Relaxed structures: P4/nmm Bi2OS2(001) on Cmcm La3TaO7(100)

4 cells of Bi2OS2(001) on 1 of La3TaO7(100), with [010] along [010]; the film is strained by −1.9% and −4.7% in the plane and +3.4% along its normal. The learned potential PET-MAD placed the film on the substrate, for up to three pairs of terminations. DFT then relaxed up to 6 Å on each side of the interface, with the rest of the substrate held and the rest of the film rigid, and the same atoms of each slab alone.

The interface (32 Bi, 24 La, 72 O, 32 S and 8 Ta atoms), relaxed in r2SCAN+rVV10:
168
Lattice="7.5291 0 0 0 7.7489 0 0 0 64" pbc="T T F"
La 6.269 1.939 7.043
La 1.255 5.812 7.04
O 4.249 1.937 7.64
O 3.27 5.81 7.643
O 1.351 0.164 7.938
O 1.344 3.712 7.934
O 6.177 4.042 7.939
O 6.182 7.585 7.931
La 3.759 3.874 9.02
La 3.766 7.748 9.017
Ta 0.001 0.001 9.393
O 7.055 1.938 9.378
Ta 7.528 3.874 9.393
O 0.473 5.813 9.371
O 3.924 1.936 10.581
O 3.607 5.812 10.582
O 1.399 0.277 10.719
O 1.405 3.6 10.714
O 6.13 4.15 10.72
O 6.126 7.472 10.714
La 5.926 1.936 11.801
La 1.604 5.811 11.803
La 2.258 1.937 12.291
La 5.271 5.812 12.291
O 5.162 0.267 13.432
O 0.193 1.937 13.374
O 5.162 3.608 13.432
O 2.367 4.141 13.432
O 7.337 5.812 13.374
O 2.367 7.482 13.432
La 0 0 14.824
Ta 3.765 0 14.824
O 3.276 1.937 14.824
La 0 3.875 14.824
Ta 3.765 3.875 14.824
O 4.253 5.812 14.824
O 5.162 0.267 16.215
O 5.162 3.608 16.215
O 2.367 4.141 16.215
O 2.367 7.482 16.215
O 0.193 1.937 16.274
O 7.337 5.812 16.274
La 2.258 1.937 17.357
La 5.271 5.812 17.357
La 6.022 1.937 17.876
La 1.507 5.812 17.876
O 1.397 0.267 19.018
O 3.957 1.937 18.959
O 1.397 3.608 19.018
O 6.132 4.141 19.018
O 3.572 5.812 18.959
O 6.132 7.482 19.018
Ta 0 0 20.409
La 3.765 0 20.409
O 7.041 1.937 20.409
Ta 0 3.875 20.409
La 3.765 3.875 20.409
O 0.488 5.812 20.409
O 1.397 0.267 21.8
O 1.397 3.608 21.8
O 6.132 4.141 21.8
O 6.132 7.482 21.8
O 3.957 1.937 21.859
O 3.572 5.812 21.859
La 6.022 1.937 22.942
La 1.507 5.812 22.942
La 2.159 1.969 23.428
La 5.37 5.844 23.428
O 4.866 3.573 24.208
O 2.669 7.446 24.205
O 5.316 0.291 24.686
O 2.217 4.165 24.684
O 0.167 2 24.783
O 7.365 5.874 24.781
O 3.305 1.891 25.812
Ta 3.817 3.795 25.783
O 4.227 5.765 25.815
Ta 3.714 7.669 25.783
La 7.258 0.152 26.335
La 0.272 4.026 26.332
O 5.367 3.677 26.984
O 2.161 7.553 26.979
O 4.85 0.1 27.441
O 2.676 3.974 27.438
O 0.477 1.954 27.915
O 7.053 5.831 27.905
La 2.592 1.75 28.182
La 4.942 5.625 28.183
S 5.593 3.668 30.809
S 1.96 7.541 30.808
S 1.951 3.549 30.911
S 5.604 7.423 30.908
Bi 0 1.675 31.179
Bi 0.024 5.549 31.184
Bi 3.813 1.654 31.602
Bi 3.742 5.529 31.605
S 7.528 1.651 33.76
S 0.029 5.524 33.762
S 3.774 1.641 34.065
S 3.786 5.516 34.067
Bi 1.898 3.581 35.349
Bi 5.663 3.581 35.349
Bi 1.898 7.455 35.349
Bi 5.663 7.455 35.349
O 1.898 1.643 36.63
O 5.662 1.643 36.63
O 1.898 5.517 36.63
O 5.662 5.517 36.63
O 0.015 3.582 36.666
O 3.78 3.582 36.666
O 0.015 7.456 36.666
O 3.78 7.456 36.666
Bi 0.016 1.644 37.947
Bi 3.78 1.644 37.947
Bi 0.016 5.518 37.947
Bi 3.78 5.518 37.947
S 1.896 3.581 39.371
S 5.661 3.581 39.371
S 1.896 7.455 39.371
S 5.661 7.455 39.371
Bi 1.899 3.578 41.888
Bi 5.663 3.578 41.888
Bi 1.899 7.452 41.888
Bi 5.663 7.452 41.888
S 0.018 1.639 42.408
S 3.783 1.639 42.408
S 0.018 5.513 42.408
S 3.783 5.513 42.408
S 1.901 3.579 45.273
S 5.666 3.579 45.273
S 1.901 7.454 45.273
S 5.666 7.454 45.273
Bi 0.018 1.643 45.793
Bi 3.782 1.643 45.793
Bi 0.018 5.518 45.793
Bi 3.782 5.518 45.793
S 0.015 1.643 48.311
S 3.779 1.643 48.311
S 0.015 5.518 48.311
S 3.779 5.518 48.311
Bi 1.898 3.581 49.735
Bi 5.663 3.581 49.735
Bi 1.898 7.455 49.735
Bi 5.663 7.455 49.735
O 1.898 1.643 51.016
O 5.662 1.643 51.016
O 1.898 5.517 51.016
O 5.662 5.517 51.016
O 0.015 3.582 51.052
O 3.78 3.582 51.052
O 0.015 7.456 51.052
O 3.78 7.456 51.052
Bi 0.016 1.644 52.333
Bi 3.78 1.644 52.333
Bi 0.016 5.518 52.333
Bi 3.78 5.518 52.333
S 1.892 3.578 53.742
S 5.656 3.578 53.742
S 1.892 7.452 53.742
S 5.656 7.452 53.742
Bi 1.895 3.589 56.248
Bi 5.659 3.589 56.248
Bi 1.895 7.463 56.248
Bi 5.659 7.463 56.248
S 0.019 1.65 56.779
S 3.784 1.65 56.779
S 0.019 5.525 56.779
S 3.784 5.525 56.779

The strained slab of P4/nmm Bi2OS2(001) alone (32 Bi, 16 O and 32 S atoms), relaxed in r2SCAN+rVV10:
80
Lattice="7.5291 0 0 0 7.7489 0 0 0 40.32" pbc="T T F"
S 1.903 3.58 7.175
S 5.667 3.58 7.175
S 1.903 7.454 7.175
S 5.667 7.454 7.175
Bi 0.02 1.642 7.746
Bi 3.784 1.642 7.746
Bi 0.02 5.517 7.746
Bi 3.784 5.517 7.746
S 0.017 1.642 10.246
S 3.782 1.642 10.246
S 0.017 5.516 10.246
S 3.782 5.516 10.246
Bi 1.9 3.579 11.666
Bi 5.665 3.579 11.666
Bi 1.9 7.453 11.666
Bi 5.665 7.453 11.666
O 1.9 1.641 12.947
O 5.664 1.641 12.947
O 1.9 5.516 12.947
O 5.664 5.516 12.947
O 0.017 3.58 12.983
O 3.782 3.58 12.983
O 0.017 7.455 12.983
O 3.782 7.455 12.983
Bi 0.018 1.642 14.264
Bi 3.782 1.642 14.264
Bi 0.018 5.516 14.264
Bi 3.782 5.516 14.264
S 1.898 3.579 15.688
S 5.663 3.579 15.688
S 1.898 7.453 15.688
S 5.663 7.453 15.688
Bi 1.901 3.576 18.205
Bi 5.665 3.576 18.205
Bi 1.901 7.451 18.205
Bi 5.665 7.451 18.205
S 0.021 1.637 18.725
S 3.785 1.637 18.725
S 0.021 5.512 18.725
S 3.785 5.512 18.725
S 1.903 3.577 21.59
S 5.668 3.577 21.59
S 1.903 7.452 21.59
S 5.668 7.452 21.59
Bi 0.02 1.641 22.109
Bi 3.784 1.641 22.109
Bi 0.02 5.516 22.109
Bi 3.784 5.516 22.109
S 0.017 1.641 24.628
S 3.781 1.641 24.628
S 0.017 5.516 24.628
S 3.781 5.516 24.628
Bi 1.9 3.579 26.052
Bi 5.665 3.579 26.052
Bi 1.9 7.453 26.052
Bi 5.665 7.453 26.052
O 1.9 1.641 27.332
O 5.664 1.641 27.332
O 1.9 5.516 27.332
O 5.664 5.516 27.332
O 0.017 3.58 27.369
O 3.782 3.58 27.369
O 0.017 7.455 27.369
O 3.782 7.455 27.369
Bi 0.018 1.642 28.65
Bi 3.782 1.642 28.65
Bi 0.018 5.516 28.65
Bi 3.782 5.516 28.65
S 1.894 3.576 30.059
S 5.658 3.576 30.059
S 1.894 7.45 30.059
S 5.658 7.45 30.059
Bi 1.897 3.587 32.565
Bi 5.661 3.587 32.565
Bi 1.897 7.461 32.565
Bi 5.661 7.461 32.565
S 0.021 1.649 33.096
S 3.785 1.649 33.096
S 0.021 5.523 33.096
S 3.785 5.523 33.096
